Relaxed structures from a DFT study of these cases:
- MoO2Cl2 adsorbed on a full inhibitor layer of butyltrihydroxysilane (bound by Si(nBu)(OH)3 → SiC4H11O3* + ½ H2; 5.6 per nm²) on bare TiN(100)
- the reaction [C4H10O3Si]H* + MoO2Cl2 → [C4H10O3Si]MoOCl2(OH)* at a full inhibitor layer of butyltrihydroxysilane (bound by Si(nBu)(OH)3 → SiC4H11O3* + ½ H2; 5.6 per nm²) on bare TiN(100)
- the reaction MoO2Cl2 → MoO2Cl* + Cl* at a full inhibitor layer of butyltrihydroxysilane (bound by Si(nBu)(OH)3 → SiC4H11O3* + ½ H2; 5.6 per nm²) on bare TiN(100)
- MoO2Cl2 adsorbed on a full inhibitor layer of butyltrihydroxysilane (bound by Si(nBu)(OH)3 → SiC4H11O3* + ½ H2; 5.6 per nm²), less one molecule per cell, on bare TiN(100)
- the reaction [C4H10O3Si]H* + MoO2Cl2 → [C4H10O3Si]MoOCl2(OH)* at a full inhibitor layer of butyltrihydroxysilane (bound by Si(nBu)(OH)3 → SiC4H11O3* + ½ H2; 5.6 per nm²), less one molecule per cell, on bare TiN(100)
- the reaction MoO2Cl2 → MoO2Cl2* (between the inhibitors) at a full inhibitor layer of butyltrihydroxysilane (bound by Si(nBu)(OH)3 → SiC4H11O3* + ½ H2; 5.6 per nm²), less one molecule per cell, on bare TiN(100)
- the reaction MoO2Cl2 → MoO2Cl* + Cl* at a full inhibitor layer of butyltrihydroxysilane (bound by Si(nBu)(OH)3 → SiC4H11O3* + ½ H2; 5.6 per nm²), less one molecule per cell, on bare TiN(100)

They can include metastable forms and reference structures, such as a clean host or a free molecule. Learned potentials proposed many of the starting structures, and made any amorphous part.

A slab (C40Cl2H110MoN80O32Si10Ti80, net moment 1 μB), relaxed in r2SCAN+rVV10 with the first 80 atoms held:
355
Lattice="13.3585 0 0 0 13.3585 0 0 0 32.5" pbc="T T F"
N 0 0 6
N 6.679 0 6
Ti 4.676 0.668 6
Ti 11.355 0.668 6
N 2.672 1.336 6
N 9.351 1.336 6
Ti 0.668 2.004 6
Ti 7.347 2.004 6
N 5.343 2.672 6
N 12.023 2.672 6
Ti 3.34 3.34 6
Ti 10.019 3.34 6
N 1.336 4.008 6
N 8.015 4.008 6
Ti 6.011 4.676 6
Ti 12.691 4.676 6
N 4.008 5.343 6
N 10.687 5.343 6
Ti 2.004 6.011 6
Ti 8.683 6.011 6
N 0 6.679 6
N 6.679 6.679 6
Ti 4.676 7.347 6
Ti 11.355 7.347 6
N 2.672 8.015 6
N 9.351 8.015 6
Ti 0.668 8.683 6
Ti 7.347 8.683 6
N 5.343 9.351 6
N 12.023 9.351 6
Ti 3.34 10.019 6
Ti 10.019 10.019 6
N 1.336 10.687 6
N 8.015 10.687 6
Ti 6.011 11.355 6
Ti 12.691 11.355 6
N 4.008 12.023 6
N 10.687 12.023 6
Ti 2.004 12.691 6
Ti 8.683 12.691 6
Ti 0 0 8.112
Ti 6.679 0 8.112
N 4.676 0.668 8.112
N 11.355 0.668 8.112
Ti 2.672 1.336 8.112
Ti 9.351 1.336 8.112
N 0.668 2.004 8.112
N 7.347 2.004 8.112
Ti 5.343 2.672 8.112
Ti 12.023 2.672 8.112
N 3.34 3.34 8.112
N 10.019 3.34 8.112
Ti 1.336 4.008 8.112
Ti 8.015 4.008 8.112
N 6.011 4.676 8.112
N 12.691 4.676 8.112
Ti 4.008 5.343 8.112
Ti 10.687 5.343 8.112
N 2.004 6.011 8.112
N 8.683 6.011 8.112
Ti 0 6.679 8.112
Ti 6.679 6.679 8.112
N 4.676 7.347 8.112
N 11.355 7.347 8.112
Ti 2.672 8.015 8.112
Ti 9.351 8.015 8.112
N 0.668 8.683 8.112
N 7.347 8.683 8.112
Ti 5.343 9.351 8.112
Ti 12.023 9.351 8.112
N 3.34 10.019 8.112
N 10.019 10.019 8.112
Ti 1.336 10.687 8.112
Ti 8.015 10.687 8.112
N 6.011 11.355 8.112
N 12.691 11.355 8.112
Ti 4.008 12.023 8.112
Ti 10.687 12.023 8.112
N 2.004 12.691 8.112
N 8.683 12.691 8.112
Ti 4.676 0.671 10.232
Ti 11.361 0.662 10.228
Ti 0.665 2.004 10.243
Ti 7.353 1.997 10.218
N 5.346 2.671 10.24
Ti 3.337 3.334 10.215
Ti 10.025 3.334 10.236
N 1.337 4.007 10.248
Ti 6.008 4.676 10.224
Ti 12.691 4.663 10.219
N 10.69 5.343 10.237
Ti 1.998 6.015 10.234
Ti 8.686 6.004 10.208
N 6.679 6.681 10.232
Ti 4.67 7.351 10.21
Ti 11.358 7.355 10.232
N 2.668 8.019 10.243
Ti 0.668 8.698 10.224
Ti 7.347 8.688 10.221
Ti 3.327 10.028 10.236
Ti 10.033 10.028 10.217
N 8.021 10.69 10.235
Ti 6.014 11.359 10.215
Ti 12.695 11.357 10.235
N 4.009 12.025 10.242
Ti 2.001 12.683 10.23
Ti 8.693 12.696 10.229
N 0.004 0.001 10.256
N 6.684 0 10.264
N 2.67 1.332 10.265
N 9.357 1.336 10.252
N 12.024 2.666 10.272
N 8.016 4.003 10.258
N 4.003 5.344 10.256
N 13.357 6.682 10.26
N 9.352 8.017 10.254
N 5.339 9.355 10.258
N 12.026 9.354 10.26
N 1.333 10.69 10.274
N 10.692 12.025 10.262
N 4.682 0.68 12.319
N 11.366 0.653 12.293
Ti 9.362 1.338 12.343
N 0.66 2.01 12.342
N 7.358 1.988 12.275
Ti 5.343 2.673 12.321
N 3.346 3.326 12.27
N 10.013 3.345 12.334
Ti 1.336 4.004 12.335
N 6.001 4.689 12.305
N 12.697 4.653 12.271
Ti 10.681 5.335 12.315
N 1.993 6.024 12.318
N 8.686 5.993 12.253
Ti 6.67 6.68 12.305
N 4.678 7.34 12.263
N 11.345 7.367 12.316
Ti 2.668 8.025 12.328
N 0.668 8.684 12.299
N 7.334 8.699 12.301
N 3.318 10.041 12.32
N 10.03 10.01 12.269
Ti 8.019 10.693 12.312
N 6.027 11.346 12.264
N 12.689 11.369 12.311
Ti 4.011 12.029 12.324
N 2.01 12.673 12.295
N 8.69 12.701 12.306
Ti 0.006 13.355 12.343
Ti 2.68 1.343 12.443
Ti 8.011 4.01 12.41
Ti 4.007 5.35 12.407
Ti 13.357 6.685 12.404
Ti 9.356 8.012 12.4
Ti 5.352 9.354 12.413
Ti 12.026 9.373 12.371
Ti 6.703 0.006 12.451
Ti 12.029 2.669 12.482
Ti 1.321 10.687 12.539
Ti 10.703 12.029 12.516
O 13.203 6.564 14.332
O 9.181 7.889 14.321
O 5.178 9.304 14.347
O 2.554 1.256 14.359
O 11.883 2.565 14.426
O 5.498 2.751 14.391
O 7.839 3.921 14.36
O 1.543 4.045 14.447
O 3.864 5.281 14.351
O 10.844 5.398 14.353
O 6.816 6.737 14.354
O 2.84 8.116 14.391
O 8.204 10.752 14.357
O 10.597 11.926 14.369
O 4.247 12.094 14.382
O 6.646 13.261 14.388
O 9.545 1.365 14.484
O 12.133 9.585 14.504
O 1.091 10.642 14.458
O 0.196 13.347 14.523
H 5.159 1.936 14.935
H 10.416 4.631 14.921
H 6.418 5.96 14.916
H 2.42 7.341 14.947
H 7.784 9.973 14.885
H 3.8 11.344 14.933
H 9.228 0.564 15.007
H 1.165 3.272 14.999
H 11.748 8.773 14.979
H 8.967 3.745 15.144
H 0.979 6.405 15.122
H 10.351 7.68 15.134
H 6.324 9.061 15.149
H 13.085 12.695 15.104
H 4.989 5.088 15.181
H 3.777 1.014 15.275
H 13.086 2.312 15.316
Si 6.589 3.562 15.331
Si 2.624 4.934 15.335
Si 11.947 6.195 15.287
Si 7.927 7.53 15.282
Si 3.933 8.932 15.322
H 2.3 10.461 15.266
Si 9.389 11.42 15.318
Si 5.387 12.857 15.318
Si 1.369 0.826 15.382
Si 10.619 2.253 15.404
H 7.834 12.957 15.421
Si 13.289 10.225 15.56
O 4.664 0.921 15.745
O 9.843 3.668 15.696
O 5.861 4.978 15.724
O 1.849 6.329 15.681
O 11.202 7.588 15.688
O 7.2 8.942 15.674
O 3.192 10.336 15.742
O 0.593 2.209 15.83
O 8.692 12.801 15.908
H 0.532 7.948 16.243
H 9.653 9.221 16.163
H 12.73 4.245 16.527
H 8.653 5.561 16.504
H 6.329 10.954 16.524
O 12.877 11.516 16.462
H 2.998 12.79 16.497
H 4.883 7.068 16.588
H 7.326 1.676 16.738
C 9.76 10.186 16.65
C 12.453 5.27 16.798
C 8.435 6.596 16.787
C 4.521 8.07 16.841
C 0.414 8.895 16.756
C 5.716 11.816 16.805
C 2.129 13.353 16.833
H 11.458 0.557 16.946
C 7.068 2.728 16.905
H 3.681 3.32 16.856
H 10.815 10.23 16.906
C 3.2 4.295 16.958
H 4.73 11.399 17.048
C 11.094 1.579 17.057
H 0.035 5.734 17.106
H 9.408 7.009 17.069
H 5.426 8.628 17.114
H 1.411 9.17 17.106
H 8.018 3.205 17.172
H 4.023 4.98 17.199
H 1.484 12.573 17.208
H 11.994 2.145 17.329
H 10.787 12.128 17.358
H 3.169 1.736 17.508
H 11.94 8.222 17.699
H 7.917 9.831 17.716
H 10.579 4.738 17.751
H 6.574 6.138 17.796
C 2.534 0.97 17.947
H 5.224 2.267 17.949
H 2.78 7.353 17.917
C 8.92 10.2 17.939
H 9.24 1.01 18.036
H 1.403 3.616 17.977
C 11.502 5.266 18
C 7.527 6.622 18.02
C 12.878 8.694 17.985
H 7.331 12.661 17.982
C 6.122 2.869 18.11
C 2.22 4.325 18.134
C 3.618 8.037 18.076
C 6.263 12.456 18.083
H 5.778 0.061 18.248
C 10.081 1.687 18.219
H 9.667 2.701 18.226
H 5.785 3.907 18.197
H 1.763 5.318 18.186
H 11.211 6.293 18.242
H 3.185 9.027 18.237
H 1.646 1.484 18.312
H 7.292 7.656 18.289
H 8.815 11.216 18.318
O 10.991 12.023 18.293
H 12.561 9.651 18.423
Mo 12.886 11.99 18.55
O 13.271 0.245 18.648
H 0.42 6.901 18.722
H 9.694 8.325 18.657
H 8.457 4.906 18.891
H 3.461 12.634 18.898
H 12.468 3.614 18.965
C 9.556 9.345 19.03
Cl 1.591 10.89 19.013
C 3.288 0.326 19.123
C 0.191 7.903 19.097
H 6.511 10.595 19.119
H 4.274 0.785 19.195
C 12.143 4.627 19.225
C 8.186 5.922 19.2
H 4.829 6.644 19.175
H 10.551 9.737 19.239
H 7.189 1.436 19.299
C 4.39 7.635 19.327
H 1.147 8.367 19.332
C 6.016 11.554 19.29
C 6.809 2.455 19.406
H 3.406 3.068 19.411
H 9.132 6.419 19.433
H 4.945 11.331 19.357
H 7.695 3.082 19.533
C 2.914 4.043 19.461
H 13.054 5.17 19.477
H 5.237 8.32 19.451
H 11.07 0.384 19.597
C 10.67 1.388 19.6
H 3.717 4.776 19.599
H 11.513 2.054 19.793
H 11.691 7.489 20.143
H 10.289 4.083 20.203
H 6.367 5.377 20.24
H 7.741 8.983 20.182
C 8.769 9.325 20.33
C 11.228 4.584 20.438
C 7.32 5.865 20.447
C 12.706 7.827 20.361
C 2.62 0.437 20.487
H 2.703 6.947 20.502
H 1.632 13.337 20.498
H 8.873 0.734 20.62
H 5.107 1.863 20.639
H 1.171 3.351 20.554
C 3.543 7.639 20.59
C 6.496 12.155 20.6
H 7.566 12.375 20.561
C 5.956 2.548 20.664
C 1.977 4.082 20.658
H 2.509 1.479 20.791
C 9.682 1.454 20.756
H 5.556 3.552 20.81
H 1.515 5.066 20.77
H 10.988 5.587 20.792
H 7.102 6.866 20.825
H 3.131 8.633 20.783
H 12.633 8.81 20.827
H 8.729 10.324 20.768
Cl 12.303 11.499 20.75
H 5.973 13.087 20.821
H 9.228 2.437 20.888
H 13.139 7.138 21.09
H 9.238 8.664 21.062
H 7.812 5.305 21.246
H 3.223 13.292 21.247
H 11.691 4.042 21.266
H 6.33 11.473 21.436
H 6.553 2.297 21.544
H 4.13 7.34 21.461
H 2.511 3.862 21.584
H 10.191 1.198 21.688

A slab (C36Cl2H99MoN80O29Si9Ti80), relaxed in r2SCAN+rVV10 with the first 80 atoms held:
336
Lattice="13.3585 0 0 0 13.3585 0 0 0 30" pbc="T T F"
N 0 0 6
N 6.679 0 6
Ti 4.676 0.668 6
Ti 11.355 0.668 6
N 2.672 1.336 6
N 9.351 1.336 6
Ti 0.668 2.004 6
Ti 7.347 2.004 6
N 5.343 2.672 6
N 12.023 2.672 6
Ti 3.34 3.34 6
Ti 10.019 3.34 6
N 1.336 4.008 6
N 8.015 4.008 6
Ti 6.011 4.676 6
Ti 12.691 4.676 6
N 4.008 5.343 6
N 10.687 5.343 6
Ti 2.004 6.011 6
Ti 8.683 6.011 6
N 0 6.679 6
N 6.679 6.679 6
Ti 4.676 7.347 6
Ti 11.355 7.347 6
N 2.672 8.015 6
N 9.351 8.015 6
Ti 0.668 8.683 6
Ti 7.347 8.683 6
N 5.343 9.351 6
N 12.023 9.351 6
Ti 3.34 10.019 6
Ti 10.019 10.019 6
N 1.336 10.687 6
N 8.015 10.687 6
Ti 6.011 11.355 6
Ti 12.691 11.355 6
N 4.008 12.023 6
N 10.687 12.023 6
Ti 2.004 12.691 6
Ti 8.683 12.691 6
Ti 0 0 8.112
Ti 6.679 0 8.112
N 4.676 0.668 8.112
N 11.355 0.668 8.112
Ti 2.672 1.336 8.112
Ti 9.351 1.336 8.112
N 0.668 2.004 8.112
N 7.347 2.004 8.112
Ti 5.343 2.672 8.112
Ti 12.023 2.672 8.112
N 3.34 3.34 8.112
N 10.019 3.34 8.112
Ti 1.336 4.008 8.112
Ti 8.015 4.008 8.112
N 6.011 4.676 8.112
N 12.691 4.676 8.112
Ti 4.008 5.343 8.112
Ti 10.687 5.343 8.112
N 2.004 6.011 8.112
N 8.683 6.011 8.112
Ti 0 6.679 8.112
Ti 6.679 6.679 8.112
N 4.676 7.347 8.112
N 11.355 7.347 8.112
Ti 2.672 8.015 8.112
Ti 9.351 8.015 8.112
N 0.668 8.683 8.112
N 7.347 8.683 8.112
Ti 5.343 9.351 8.112
Ti 12.023 9.351 8.112
N 3.34 10.019 8.112
N 10.019 10.019 8.112
Ti 1.336 10.687 8.112
Ti 8.015 10.687 8.112
N 6.011 11.355 8.112
N 12.691 11.355 8.112
Ti 4.008 12.023 8.112
Ti 10.687 12.023 8.112
N 2.004 12.691 8.112
N 8.683 12.691 8.112
Ti 4.682 0.667 10.238
Ti 11.364 0.686 10.208
N 9.352 1.338 10.234
Ti 0.667 2.005 10.235
Ti 7.343 1.999 10.217
N 5.342 2.675 10.242
Ti 3.336 3.335 10.22
Ti 10.012 3.34 10.235
N 1.336 4.009 10.246
Ti 6.008 4.683 10.234
Ti 12.69 4.665 10.224
N 10.688 5.341 10.245
Ti 2.004 6.019 10.238
Ti 8.687 6.017 10.221
N 6.679 6.68 10.241
Ti 11.359 7.345 10.235
Ti 4.677 7.355 10.223
Ti 0.672 8.683 10.226
Ti 7.34 8.679 10.234
N 12.027 9.348 10.24
Ti 10.022 9.988 10.21
N 8.019 10.687 10.245
Ti 12.716 11.345 10.227
Ti 6.008 11.358 10.225
N 10.687 12.02 10.233
Ti 2.011 12.691 10.225
Ti 8.658 12.71 10.214
N 0.002 13.357 10.234
N 6.674 0.001 10.262
N 2.673 1.334 10.268
N 12.02 2.673 10.265
N 8.012 4.008 10.261
N 4.005 5.346 10.264
N 0.001 6.677 10.265
N 2.675 8.02 10.251
N 9.351 8.01 10.262
N 5.344 9.357 10.271
Ti 3.338 10.026 10.25
N 1.344 10.687 10.269
N 4.01 12.025 10.253
Ti 10.686 12.016 12.206
Ti 13.35 0.003 12.306
N 11.349 0.639 12.278
N 4.674 0.683 12.326
Ti 9.347 1.319 12.298
N 0.655 2.012 12.326
N 7.353 1.989 12.271
Ti 5.337 2.673 12.32
N 3.34 3.326 12.279
N 10.003 3.338 12.331
Ti 1.326 4.004 12.328
N 6.001 4.693 12.317
N 12.692 4.654 12.28
Ti 10.688 5.336 12.326
N 1.997 6.027 12.321
N 8.686 5.995 12.278
Ti 6.676 6.69 12.321
N 4.687 7.348 12.284
N 11.349 7.352 12.318
Ti 2.685 8.037 12.339
N 0.678 8.678 12.291
N 7.351 8.706 12.324
Ti 12.012 9.353 12.325
N 10.023 10.023 12.311
Ti 8.041 10.699 12.26
N 6.04 11.352 12.293
N 12.67 11.365 12.318
Ti 4.024 12.029 12.344
N 2.008 12.68 12.285
N 8.692 12.69 12.31
Ti 2.666 1.334 12.431
Ti 12.001 2.65 12.431
Ti 8.017 4.01 12.408
Ti 4.005 5.349 12.415
Ti 0.011 6.683 12.421
Ti 9.356 8.023 12.429
Ti 5.368 9.366 12.44
N 3.341 10.04 12.35
Ti 1.321 10.705 12.444
Ti 6.706 0.003 12.488
O 0.102 0.073 14.397
O 2.5 1.205 14.392
O 11.795 2.461 14.397
O 5.485 2.767 14.392
O 7.856 3.918 14.368
O 1.49 4.087 14.42
O 3.849 5.266 14.375
O 10.875 5.355 14.417
O 13.233 6.575 14.371
O 6.802 6.816 14.404
O 9.227 7.891 14.376
O 2.911 8.12 14.428
O 5.291 9.339 14.443
O 12.154 9.4 14.398
O 1.103 10.715 14.428
O 4.29 12.111 14.435
O 6.644 13.335 14.394
O 9.475 1.21 14.47
H 8.869 0.556 14.859
H 5.089 1.992 14.943
H 10.476 4.575 14.946
H 6.409 6.033 14.944
H 12.87 12.78 14.885
H 1.087 3.311 14.959
H 2.508 7.352 14.975
H 11.799 8.6 14.954
H 3.837 11.379 14.986
H 3.687 1.013 15.234
H 12.975 2.356 15.217
H 8.984 3.682 15.165
H 4.984 5.079 15.192
H 1.025 6.44 15.221
H 6.49 9.234 15.234
Cl 8.955 11.368 15.168
Si 1.23 0.854 15.33
Si 6.592 3.57 15.319
Si 2.6 4.901 15.338
Si 11.988 6.176 15.326
Si 7.98 7.519 15.324
H 10.382 7.711 15.271
Si 13.178 10.307 15.317
H 2.328 10.445 15.266
Si 5.399 12.954 15.342
Si 10.563 2.108 15.386
Si 4.003 8.952 15.359
O 0.497 2.266 15.747
O 9.837 3.53 15.734
O 5.859 4.974 15.736
H 11.283 11.513 15.655
O 12.246 11.655 15.658
O 4.567 0.959 15.756
O 1.888 6.317 15.77
O 11.268 7.58 15.756
O 7.321 8.968 15.824
O 3.207 10.337 15.769
H 8.491 5.415 16.384
H 7.313 1.604 16.569
H 3.407 2.961 16.557
H 12.715 4.239 16.639
H 4.735 7.015 16.625
H 2.043 12.298 16.596
H 0.612 8.456 16.663
H 5.947 11.03 16.737
C 7.095 2.646 16.843
C 8.403 6.437 16.765
H 11.157 0.239 16.875
C 3.113 3.975 16.853
C 12.501 5.29 16.86
C 4.474 8.046 16.898
C 0.323 9.49 16.895
C 5.846 12.105 16.938
C 1.714 13.308 16.861
C 11.079 1.326 16.977
H 12.105 1.673 17.142
H 8.062 3.068 17.133
H 0.111 5.723 17.134
H 9.413 6.714 17.071
H 2.624 0.453 17.209
H 4.045 4.447 17.183
H 1.251 9.971 17.225
H 6.843 12.481 17.217
H 5.413 8.485 17.255
Mo 8.399 10.133 17.277
O 9.618 8.973 17.369
H 11.726 9.051 17.7
H 13.158 12.745 17.73
H 5.214 2.222 17.836
H 1.213 3.443 17.763
H 6.525 6.03 17.768
H 2.513 7.636 17.75
H 10.63 4.885 17.879
H 3.924 11.828 17.884
C 2.156 3.914 18.049
C 7.501 6.457 18.006
C 12.658 9.511 18.03
C 0.721 13.254 18.027
C 6.173 2.691 18.065
C 11.576 5.396 18.078
C 3.48 8.039 18.066
C 4.878 12.307 18.124
H 4.665 0.019 18.228
H 9.271 1.194 18.158
C 10.254 1.664 18.226
H 0.432 0.914 18.31
H 10.076 2.744 18.281
H 5.955 3.735 18.317
H 11.328 6.447 18.265
H 7.32 7.484 18.329
H 12.412 10.547 18.289
H 1.911 4.932 18.373
H 3.294 9.07 18.394
O 7.211 9.714 18.41
Cl 9.406 11.845 18.456
H 3.051 2.145 18.871
H 8.337 4.662 18.854
H 4.211 6.199 18.891
H 1.653 11.55 18.936
H 7.057 0.971 18.998
H 0.066 7.757 18.997
H 12.534 3.769 19.085
C 2.768 3.148 19.217
C 8.124 5.692 19.167
C 4.006 7.22 19.239
C 1.329 12.556 19.235
C 6.807 2.005 19.269
C 12.234 4.797 19.315
C 13.142 8.78 19.276
H 5.613 10.703 19.347
H 11.311 0.178 19.355
H 9.092 6.142 19.404
C 10.947 1.197 19.503
H 7.761 2.492 19.493
H 3.703 3.636 19.512
H 13.165 5.339 19.518
C 5.395 11.764 19.455
H 2.241 13.09 19.517
H 4.973 7.628 19.553
H 11.84 1.812 19.669
H 0.7 9.253 19.651
H 6.355 12.24 19.688
H 11.171 8.263 20.005
H 2.087 6.743 20.132
H 0.925 2.503 20.165
H 6.264 5.257 20.198
H 12.846 11.913 20.187
H 4.966 1.542 20.314
C 1.849 3.027 20.423
H 10.418 4.275 20.375
C 7.247 5.686 20.41
C 3.05 7.174 20.421
C 12.083 8.744 20.368
C 0.401 12.458 20.435
C 5.931 2.01 20.512
H 3.528 11.342 20.477
H 9.2 0.567 20.615
C 11.353 4.81 20.554
C 4.433 11.936 20.623
C 10.056 1.235 20.737
H 11.81 9.754 20.684
H 0.108 0.09 20.79
H 1.573 4.011 20.81
H 11.097 5.831 20.846
H 7.088 6.703 20.777
H 2.855 8.178 20.809
H 4.127 12.975 20.764
H 9.67 2.239 20.927
H 5.739 3.029 20.856
H 2.329 2.473 21.233
H 7.699 5.105 21.217
H 3.454 6.573 21.239
H 12.427 8.198 21.249
H 6.405 1.465 21.332
H 0.884 11.936 21.265
H 11.853 4.334 21.401
H 10.603 0.918 21.627
H 4.899 11.603 21.552
